Relaxed structures from a DFT study of the aqueous equilibrium [FeF2(H2O)4]⁺ ⇌ [FeF2(OH)(H2O)3] + H⁺

They can include metastable forms and fragments. Learned potentials proposed many of the starting structures.

A dissolved species (2 F, 1 Fe, 8 H and 4 O atoms, charge +1, sextet), relaxed in B3LYP-D4 in a continuum of water:
15
pbc="F F F"
Fe 0.675 -0.2 -0.166
F 1.246 -1.668 -1.125
F 2.27 0.63 0.247
O 0.654 -1.317 1.623
O -1.333 -0.821 -0.562
O 0.48 0.989 -1.898
O -0.312 1.317 0.971
H 0.343 -2.236 1.547
H 0.147 -0.921 2.353
H -1.434 -1.775 -0.722
H -2.021 -0.586 0.083
H 0.621 1.943 -1.771
H -0.37 0.903 -2.364
H 0.22 2.12 1.107
H -1.187 1.621 0.677

A dissolved species (2 F, 1 Fe, 6 H and 3 O atoms, charge +1, sextet), relaxed in B3LYP-D4 in a continuum of water:
12
pbc="F F F"
Fe -0.082 0.112 -0.623
F -0.244 -1.34 -1.696
F -0.163 1.794 -1.305
O 1.991 0.074 -0.772
O -2.122 0.107 -0.226
O 0.188 -0.044 1.389
H -2.47 0.811 0.348
H 2.445 -0.763 -0.567
H 1.025 -0.404 1.733
H 2.484 0.774 -0.309
H -0.533 -0.394 1.941
H -2.518 -0.726 0.087

A dissolved species (2 F, 1 Fe, 6 H and 3 O atoms, charge +1, sextet), relaxed in B3LYP-D4 in a continuum of water:
12
pbc="F F F"
Fe -0.24 -0.509 -0.299
F -0.24 -2.068 0.632
F -0.897 -0.423 -1.988
O 1.691 -0.872 -0.972
O 0.48 1.238 0.452
O -2.071 0.037 0.522
H 2.105 -0.209 -1.552
H 2.36 -1.111 -0.305
H 0 1.686 1.171
H 1.433 1.33 0.629
H -2.469 0.873 0.22
H -2.151 0.028 1.492

A dissolved species (2 F, 1 Fe, 6 H and 3 O atoms, charge +1, sextet), relaxed in B3LYP-D4 in a continuum of water:
12
pbc="F F F"
Fe -0.452 0.334 -0.435
F -0.226 0.544 -2.239
F -1.952 1.267 -0.028
O 1.17 1.542 -0.115
O -0.134 -0.322 1.521
O -0.922 -1.629 -0.748
H 1.723 1.788 -0.878
H -0.655 -2.062 -1.578
H -0.11 0.366 2.21
H -0.838 -2.285 -0.034
H 0.629 -0.902 1.692
H 1.768 1.36 0.631

A dissolved species (2 F, 1 Fe, 10 H and 5 O atoms, charge +1, sextet), relaxed in B3LYP-D4 in a continuum of water:
18
pbc="F F F"
Fe 0.12 -0.066 -0.012
F -1.49 0.844 0.102
F 1.728 -0.974 -0.121
O -0.959 -1.978 -0.44
O 0.993 1.193 1.622
O -0.1 -0.256 -2.23
O -0.269 -1.093 1.937
O 1.099 1.711 -0.947
H -1.917 -1.909 -0.288
H -0.865 -2.216 -1.378
H 1.127 0.664 2.426
H 0.407 1.922 1.89
H -0.981 0.009 -2.545
H 0.526 0.321 -2.699
H -0.525 -2.019 1.79
H -1.002 -0.7 2.44
H 0.464 2.378 -1.26
H 1.645 2.168 -0.285

A dissolved species (2 F, 1 Fe, 8 H and 4 O atoms, charge +1, sextet), relaxed in B3LYP-D4 in a continuum of water:
15
pbc="F F F"
Fe 0.67 0.164 -0.237
F 2.204 0.44 0.748
F 1.252 0.397 -1.971
O 1.022 -1.915 -0.364
O -0.322 -0.25 1.608
O -1.288 -0.144 -1.034
O 0.129 2.197 -0.054
H 0.563 -2.365 -1.094
H 0.801 -2.418 0.439
H -1.28 -0.097 1.678
H 0.076 0.172 2.389
H -1.901 -0.729 -0.557
H -1.31 -0.429 -1.963
H 0.119 2.547 0.853
H -0.734 2.429 -0.439

A dissolved species (2 F, 1 Fe, 8 H and 4 O atoms, charge +1, sextet), relaxed in B3LYP-D4 in a continuum of water:
15
pbc="F F F"
Fe -0.534 0.479 -0.037
F -0.679 2.115 0.804
F -2.114 0.389 -0.985
O 1.422 0.304 0.81
O -0.076 -1.498 -0.72
O 0.459 1.283 -1.713
O -1.346 -0.502 1.645
H -1.104 -0.134 2.513
H 1.586 0.923 1.542
H 0.845 -1.689 -0.965
H 0.201 0.916 -2.577
H -1.165 -1.456 1.698
H 1.695 -0.571 1.135
H -0.62 -1.801 -1.467
H 1.43 1.241 -1.683

A dissolved species (2 F, 1 Fe, 8 H and 4 O atoms, charge +1, sextet), relaxed in B3LYP-D4 in a continuum of water:
15
pbc="F F F"
Fe -0.113 -0.065 0.058
F -0.381 -1.249 -1.343
F 0.116 1.098 1.485
O 0.175 1.511 -1.315
O -0.41 -1.632 1.434
O 1.958 -0.465 0.04
O -2.18 0.35 0.095
H 0.72 2.255 -1.006
H -0.209 -2.533 1.127
H -2.658 0.282 -0.749
H 2.529 0.24 0.392
H -2.435 1.204 0.484
H 0.02 -1.537 2.301
H 2.346 -0.725 -0.813
H 0.523 1.266 -2.19

A dissolved species with 12 outer waters (2 F, 1 Fe, 32 H and 16 O atoms, charge +1, sextet), relaxed in B3LYP-D4 in a continuum of water:
51
pbc="F F F"
Fe 1.291 -0.128 -0.43
F 1.661 -1.707 -1.398
F 3.101 0.293 -0.056
O 1.002 -1.173 1.315
O -0.783 -0.401 -0.907
O 1.318 1.005 -2.185
O 0.728 1.556 0.659
H 0.678 -2.117 1.25
H 0.418 -0.726 1.996
H -1.252 -1.165 -0.472
H -1.299 0.402 -0.626
H 0.937 1.933 -2.122
H 0.782 0.555 -2.886
H 1.218 2.407 0.494
H -0.241 1.759 0.595
O 0.392 -5.37 3.238
H 1.018 -5.028 3.895
H -0.422 -5.534 3.74
O 2.03 3.838 0.107
H 2.16 4.503 0.799
H 2.933 3.514 -0.154
O -1.895 1.739 0.217
H -2.294 2.471 -0.302
H -2.556 1.321 0.806
O 4.273 2.597 -0.714
H 5.08 2.709 -0.19
H 3.927 1.705 -0.474
O 0.38 3.489 -2.086
H -0.568 3.593 -1.859
H 0.879 3.811 -1.305
O 1.271 -4.337 -1.19
H 0.685 -4.634 -1.904
H 1.43 -3.381 -1.368
O -2.168 -2.311 0.369
H -1.454 -2.913 0.708
H -2.764 -2.863 -0.16
O 0.025 -3.644 1.132
H 0.157 -4.267 1.886
H 0.447 -4.047 0.332
O -0.452 -0.435 -3.682
H -0.824 -0.536 -2.778
H -1.109 0.083 -4.171
O -3.021 -0.164 1.874
H -2.844 -0.991 1.363
H -3.829 -0.33 2.383
O -0.583 -0.06 3.147
H -0.341 0.873 3.253
H -1.493 -0.045 2.761
O -2.404 3.803 -1.491
H -2.984 3.666 -2.257
H -2.642 4.681 -1.152

A dissolved species (2 F, 1 Fe, 7 H and 4 O atoms, sextet), relaxed in B3LYP-D4 in a continuum of water:
14
pbc="F F F"
Fe -0.218 -0.837 0.186
F 0.479 -2.439 -0.502
F -0.411 -1.307 2.006
O 1.888 -0.292 0.654
O 0.327 0.21 -1.675
O -1.983 -1.009 -0.453
O -0.522 1.233 0.884
H 2.013 0.647 0.869
H -0.936 1.825 0.235
H -2.614 -0.355 -0.114
H 0.973 0.93 -1.587
H -1.083 1.279 1.675
H -0.44 0.6 -2.125
H 2.527 -0.483 -0.052

A dissolved species (2 F, 1 Fe, 5 H and 3 O atoms, sextet), relaxed in B3LYP-D4 in a continuum of water:
11
pbc="F F F"
Fe 0.167 -0.121 -0.004
F 1.762 -0.121 -0.954
F -0.477 -1.275 1.297
O -0.91 1.298 -0.483
O 1.275 0.827 1.586
O -0.551 -1.569 -1.435
H -1.771 1.383 -0.043
H 0.743 1.08 2.359
H 1.751 1.632 1.321
H -0.522 -1.274 -2.361
H -1.467 -1.86 -1.284

A dissolved species (2 F, 1 Fe, 3 H and 2 O atoms, sextet), relaxed in B3LYP-D4 in a continuum of water:
8
pbc="F F F"
Fe -0.555 -0.245 -0.328
F -1.76 -1.473 0.3
F 0.061 -0.679 -1.994
O 1.032 -0.44 0.938
O -1.148 1.465 -0.108
H -0.849 2.155 -0.723
H 1.68 -1.143 0.753
H 1.539 0.36 1.164

A dissolved species (2 F, 1 Fe, 7 H and 4 O atoms, sextet), relaxed in B3LYP-D4 in a continuum of water:
14
pbc="F F F"
Fe -0.419 -0.34 -0.184
F 0.69 -1.06 -1.563
F -1.89 -1.482 -0.44
O -1.112 0.687 1.248
O 1.335 1.003 0.091
O -1.127 1.057 -1.676
O 0.54 -1.754 1.148
H 1.479 1.29 1.007
H -2.007 0.423 1.514
H -0.553 1.1 -2.46
H 1.398 -2.078 0.824
H -1.212 1.972 -1.361
H 2.171 0.598 -0.192
H 0.707 -1.413 2.042

A dissolved species (2 F, 1 Fe, 7 H and 4 O atoms, sextet), relaxed in B3LYP-D4 in a continuum of water:
14
pbc="F F F"
Fe -0.503 0.443 -0.579
F -1.588 1.956 -0.344
F -1.6 -0.586 -1.722
O 0.737 1.196 -1.782
O 0.778 1.051 1.107
O 0.648 -1.425 -0.346
O -1.629 -0.454 1.119
H -1.748 0.131 1.884
H 1.597 -1.301 -0.18
H 1.388 0.58 -2.151
H 0.864 0.407 1.829
H 0.593 -1.988 -1.136
H -1.225 -1.263 1.474
H 1.687 1.252 0.827

A dissolved species (2 F, 1 Fe, 5 H and 3 O atoms, sextet), relaxed in B3LYP-D4 in a continuum of water:
11
pbc="F F F"
Fe 0.079 0.078 -0.171
F -1.476 1.034 -0.504
F 1.682 -0.046 -1.1
O 0.853 1.911 0.661
O -0.701 -1.374 -1.561
O 0.104 -0.962 1.353
H 0.262 2.343 1.3
H 1.708 1.821 1.116
H -1.622 -1.636 -1.394
H -0.197 -2.204 -1.609
H -0.692 -0.966 1.909

A dissolved species (2 F, 1 Fe, 5 H and 3 O atoms, sextet), relaxed in B3LYP-D4 in a continuum of water:
11
pbc="F F F"
Fe -0.141 -0.001 -0.137
F 0.714 -1.262 -1.196
F -1.756 0.901 -0.318
O 0.732 0.489 1.413
O 0.68 1.473 -1.477
O -1.3 -1.65 0.632
H -1.902 -1.42 1.36
H 1.588 0.069 1.598
H 1.641 1.407 -1.614
H -0.774 -2.4 0.956
H 0.516 2.395 -1.217

A dissolved species with 12 outer waters (2 F, 1 Fe, 31 H and 16 O atoms, sextet), relaxed in B3LYP-D4 in a continuum of water:
50
pbc="F F F"
Fe -0.051 -0.888 0.055
F -0.484 -2.672 -0.47
F -0.283 -1.213 1.96
O 1.968 -1.484 0.378
O 0.681 -0.396 -1.861
O -1.826 -0.208 -0.315
O 0.589 1.108 0.536
H 2.58 -0.756 0.658
H 0.09 1.76 -0.016
H -1.813 0.748 -0.5
H 1.55 0.089 -1.831
H 0.388 1.315 1.48
H 0.081 0.132 -2.446
H 2.409 -1.921 -0.401
O -2.848 -0.91 -2.691
H -2.534 -0.731 -1.76
H -3.795 -0.704 -2.685
O -1.073 1.004 -3.401
H -0.904 1.132 -4.346
H -1.818 0.353 -3.325
O 0.757 -3.889 -2.478
H 0.232 -3.443 -1.771
H 0.399 -3.546 -3.311
O 3.118 -2.732 -1.722
H 2.311 -3.163 -2.103
H 3.377 -2.063 -2.373
O 3.651 0.561 0.994
H 4.557 0.313 1.23
H 3.31 1.104 1.753
O 0.023 1.123 3.223
H -0.101 0.182 2.966
H -0.893 1.494 3.264
O -2.538 -2.26 3.05
H -1.658 -2.001 2.705
H -3.117 -1.579 2.648
O -2.594 1.954 3.194
H -3.021 1.268 2.622
H -2.729 2.791 2.726
O 3.06 0.87 -1.713
H 2.994 1.804 -1.96
H 3.302 0.873 -0.758
O 2.669 1.963 3.117
H 1.715 1.739 3.212
H 2.69 2.922 2.979
O -1.027 2.526 -1.114
H -1.239 3.468 -1.172
H -1.037 2.175 -2.034
O -3.626 -0.073 1.656
H -4.505 0.024 1.26
H -2.989 -0.167 0.89
